Relaxed structures: I41md TaAs(001) on Fm-3m Li3Sb(100)

9 cells of TaAs(001) on 5 of Li3Sb(100), with [010] along [01-3]; the film is strained by +0.1% and +0.1% in the plane and +0.1% along its normal. The learned potential PET-MAD placed the film on the substrate, for up to three pairs of terminations. DFT then relaxed up to 6 Å on each side of the interface, with the rest of the substrate held and the rest of the film rigid, and the same atoms of each slab alone.

The interface (36 As, 105 Li, 35 Sb and 36 Ta atoms), relaxed in r2SCAN+rVV10:
212
Lattice="4.6144 9.2287 0 -9.2287 4.6144 0 0 0 48" pbc="T T F"
Li 0.005 2.277 7.385
Li -4.61 6.891 7.385
Li 0.005 6.891 7.385
Li -4.61 11.506 7.385
Li 0.005 11.506 7.385
Sb -2.305 2.324 8.766
Sb -6.919 6.938 8.766
Sb -2.305 6.938 8.766
Sb 2.309 6.938 8.766
Sb -2.305 11.552 8.766
Li -4.61 4.6 9.073
Li 0.004 4.6 9.073
Li -4.61 9.214 9.073
Li 0.004 9.214 9.073
Li -4.61 13.829 9.073
Li -6.918 4.622 10.421
Li -2.304 4.622 10.421
Li 2.311 4.622 10.421
Li -2.304 9.237 10.421
Li 2.311 9.237 10.421
Li 0.002 2.304 10.459
Li -4.612 6.919 10.459
Li 0.002 6.919 10.459
Li -4.612 11.533 10.459
Li 0.002 11.533 10.459
Li -2.305 2.307 12.041
Li -6.92 6.921 12.041
Li -2.305 6.921 12.041
Li 2.309 6.921 12.041
Li -2.305 11.536 12.041
Sb -0.002 0 12.064
Sb -4.617 4.614 12.064
Sb -0.002 4.614 12.064
Sb -4.617 9.229 12.064
Sb -0.002 9.229 12.064
Li -4.614 2.307 13.65
Li 0 2.307 13.65
Li -6.921 4.614 13.65
Li -2.307 4.614 13.65
Li 2.307 4.614 13.65
Li -4.614 6.921 13.65
Li 0 6.922 13.65
Li -2.307 9.229 13.65
Li 2.307 9.229 13.65
Li -4.614 11.536 13.65
Li 0 0 15.281
Sb -2.307 2.307 15.281
Li -4.614 4.614 15.281
Li 0 4.614 15.281
Sb -6.921 6.921 15.281
Sb -2.307 6.922 15.281
Sb 2.307 6.922 15.281
Li -4.614 9.229 15.281
Li 0 9.229 15.281
Sb -2.307 11.536 15.281
Li -4.614 2.307 16.913
Li 0 2.307 16.913
Li -6.921 4.614 16.913
Li -2.307 4.614 16.913
Li 2.307 4.614 16.913
Li -4.614 6.921 16.913
Li 0 6.922 16.913
Li -2.307 9.229 16.913
Li 2.307 9.229 16.913
Li -4.614 11.536 16.913
Sb 0 0 18.544
Li -2.307 2.307 18.544
Sb -4.614 4.614 18.544
Sb 0 4.614 18.544
Li -6.921 6.921 18.544
Li -2.307 6.922 18.544
Li 2.307 6.922 18.544
Sb -4.614 9.229 18.544
Sb 0 9.229 18.544
Li -2.307 11.536 18.544
Li -4.614 2.307 20.175
Li 0 2.307 20.175
Li -6.921 4.614 20.175
Li -2.307 4.614 20.175
Li 2.307 4.614 20.175
Li -4.614 6.921 20.175
Li 0 6.922 20.175
Li -2.307 9.229 20.175
Li 2.307 9.229 20.175
Li -4.614 11.536 20.175
Li 0 0 21.807
Sb -2.307 2.307 21.807
Li -4.614 4.614 21.807
Li 0 4.614 21.807
Sb -6.921 6.921 21.807
Sb -2.307 6.922 21.807
Sb 2.307 6.922 21.807
Li -4.614 9.229 21.807
Li 0 9.229 21.807
Sb -2.307 11.536 21.807
Li -4.614 2.307 23.438
Li 0 2.307 23.438
Li -6.921 4.614 23.438
Li -2.307 4.614 23.438
Li 2.307 4.614 23.438
Li -4.614 6.921 23.438
Li 0 6.922 23.438
Li -2.307 9.229 23.438
Li 2.307 9.229 23.438
Li -4.614 11.536 23.438
Li -2.322 6.865 24.932
Li -6.85 6.887 25.032
Sb -0.029 9.196 24.978
Li -2.299 11.51 24.974
Sb -0.007 0.067 25.095
Li -2.322 2.426 25.093
Sb -4.588 4.65 25.091
Sb -0.058 4.671 25.06
Li 2.21 6.879 25.064
Sb -4.538 9.177 25.09
Li -4.56 11.594 26.548
Li 2.277 4.572 26.639
Li 2.08 9.184 26.623
Li -0.081 11.515 26.625
Li -0.014 2.478 26.722
Li -6.869 4.665 26.739
Li -2.085 9.158 26.709
Li -0.043 6.97 26.904
Li -2.218 4.696 27.047
Li -4.552 6.778 26.968
Li -4.267 9.406 27.937
Li 4.246 9.258 28.044
Sb 2.435 6.78 28.164
Sb -2.577 2.232 28.31
Sb -2.321 11.498 28.324
Sb -6.907 7.095 28.392
Sb -2.372 7.092 28.975
Li -4.543 3.946 29.065
Li -0.409 9.934 29.091
Li 0.616 5.154 29.25
Li -0.38 2.458 29.448
Li -7.346 4.906 29.455
Li 2.092 8.89 29.512
Li -5.915 9.088 29.499
Li -4.5 11.775 29.527
Ta -1.831 4.841 30.943
Ta -4.83 6.348 30.866
Ta -3.208 9.346 30.916
Ta -3.3 1.698 31.106
Ta -0.277 7.805 31.058
Ta -1.763 12.357 31.112
Ta 1.384 3.169 31.212
Ta 2.769 6.38 31.198
Ta -0.255 0.167 31.35
As -1.018 2.544 31.935
As -4.1 4.039 31.874
As -7.065 5.459 31.944
As 0.484 5.505 31.936
As -5.52 8.642 31.913
As -2.583 7.076 32.035
As 1.992 8.649 32.009
As -0.968 10.097 31.951
As -4.073 11.632 31.969
Ta -1.749 0.929 33.936
Ta -4.83 2.463 33.894
Ta -7.908 3.984 33.919
Ta -0.225 3.997 33.93
Ta -3.317 5.511 33.92
Ta -6.359 7.078 33.896
Ta 1.289 7.059 33.94
Ta -1.753 8.608 33.94
Ta -4.834 10.127 33.923
As 0.56 1.693 34.888
As -2.535 3.225 34.888
As -5.609 4.761 34.885
As 2.084 4.754 34.888
As -1.006 6.292 34.901
As -4.068 7.83 34.899
As 3.617 7.832 34.893
As 0.548 9.386 34.898
As -2.524 10.914 34.888
Ta -0.993 2.454 36.84
Ta -4.069 3.992 36.84
Ta -7.145 5.53 36.84
Ta 0.545 5.53 36.84
Ta -2.531 7.068 36.84
Ta -5.607 8.606 36.84
Ta 2.083 8.606 36.84
Ta -0.993 10.144 36.84
Ta -4.069 11.682 36.84
As -0.224 0.146 37.822
As -3.3 1.684 37.822
As -6.377 3.222 37.822
As 1.314 3.222 37.822
As -1.762 4.76 37.822
As -4.838 6.298 37.822
As 2.852 6.298 37.822
As -0.224 7.837 37.822
As -3.3 9.375 37.822
Ta 0.552 1.679 39.826
Ta -2.524 3.217 39.826
Ta -5.6 4.756 39.826
Ta 2.09 4.756 39.826
Ta -0.986 6.294 39.826
Ta -4.062 7.832 39.826
Ta 3.628 7.832 39.826
Ta 0.552 9.37 39.826
Ta -2.524 10.908 39.826
As -1.754 0.912 40.785
As -4.831 2.45 40.785
As -7.907 3.988 40.785
As -0.216 3.988 40.785
As -3.293 5.526 40.785
As -6.369 7.064 40.785
As 1.322 7.064 40.785
As -1.755 8.602 40.785
As -4.831 10.14 40.785

The strained slab of I41md TaAs(001) alone (36 As and 36 Ta atoms), relaxed in r2SCAN+rVV10:
72
Lattice="4.6144 9.2287 0 -9.2287 4.6144 0 0 0 24" pbc="T T F"
As -4.103 4.035 6.309
As -2.565 7.111 6.309
As -1.027 10.188 6.309
Ta -3.717 1.919 7.844
Ta -6.031 3.076 7.837
Ta -2.179 4.995 7.844
Ta -4.493 6.152 7.837
Ta -0.641 8.072 7.845
Ta -2.955 9.229 7.836
Ta -0.258 0.189 8.202
Ta 1.28 3.265 8.202
Ta 2.819 6.341 8.202
As -1.213 2.589 8.429
As -6.993 5.479 8.431
As 0.326 5.666 8.429
As -5.455 8.555 8.431
As 1.863 8.741 8.429
As -3.917 11.632 8.431
Ta -4.87 2.494 10.4
Ta -3.332 5.571 10.4
Ta -1.794 8.647 10.4
Ta -1.793 0.956 10.466
Ta -7.946 4.033 10.466
Ta -0.255 4.033 10.466
Ta -6.408 7.109 10.466
Ta 1.283 7.109 10.466
Ta -4.87 10.185 10.466
As -2.597 3.28 11.434
As -5.605 4.785 11.434
As -1.059 6.357 11.434
As -4.067 7.861 11.434
As 0.479 9.433 11.434
As -2.529 10.937 11.434
As 0.513 1.726 11.477
As 2.051 4.802 11.477
As 3.59 7.878 11.477
Ta -1.025 2.494 13.426
Ta -4.101 4.032 13.426
Ta -7.178 5.57 13.426
Ta 0.513 5.57 13.426
Ta -2.563 7.108 13.426
Ta -5.639 8.646 13.426
Ta 2.051 8.646 13.426
Ta -1.025 10.184 13.426
Ta -4.101 11.722 13.426
As -0.256 0.186 14.408
As -3.333 1.724 14.408
As -6.409 3.262 14.408
As 1.282 3.262 14.408
As -1.795 4.8 14.408
As -4.871 6.338 14.408
As 2.82 6.338 14.408
As -0.257 7.877 14.408
As -3.333 9.415 14.408
Ta 0.52 1.719 16.411
Ta -2.556 3.257 16.411
Ta -5.633 4.795 16.411
Ta 2.058 4.796 16.411
Ta -1.018 6.334 16.411
Ta -4.095 7.872 16.411
Ta 3.596 7.872 16.411
Ta 0.52 9.41 16.411
Ta -2.556 10.948 16.411
As -1.787 0.952 17.37
As -4.863 2.49 17.37
As -7.939 4.028 17.37
As -0.249 4.028 17.37
As -3.325 5.566 17.37
As -6.401 7.104 17.37
As 1.29 7.104 17.37
As -1.787 8.642 17.37
As -4.863 10.18 17.37
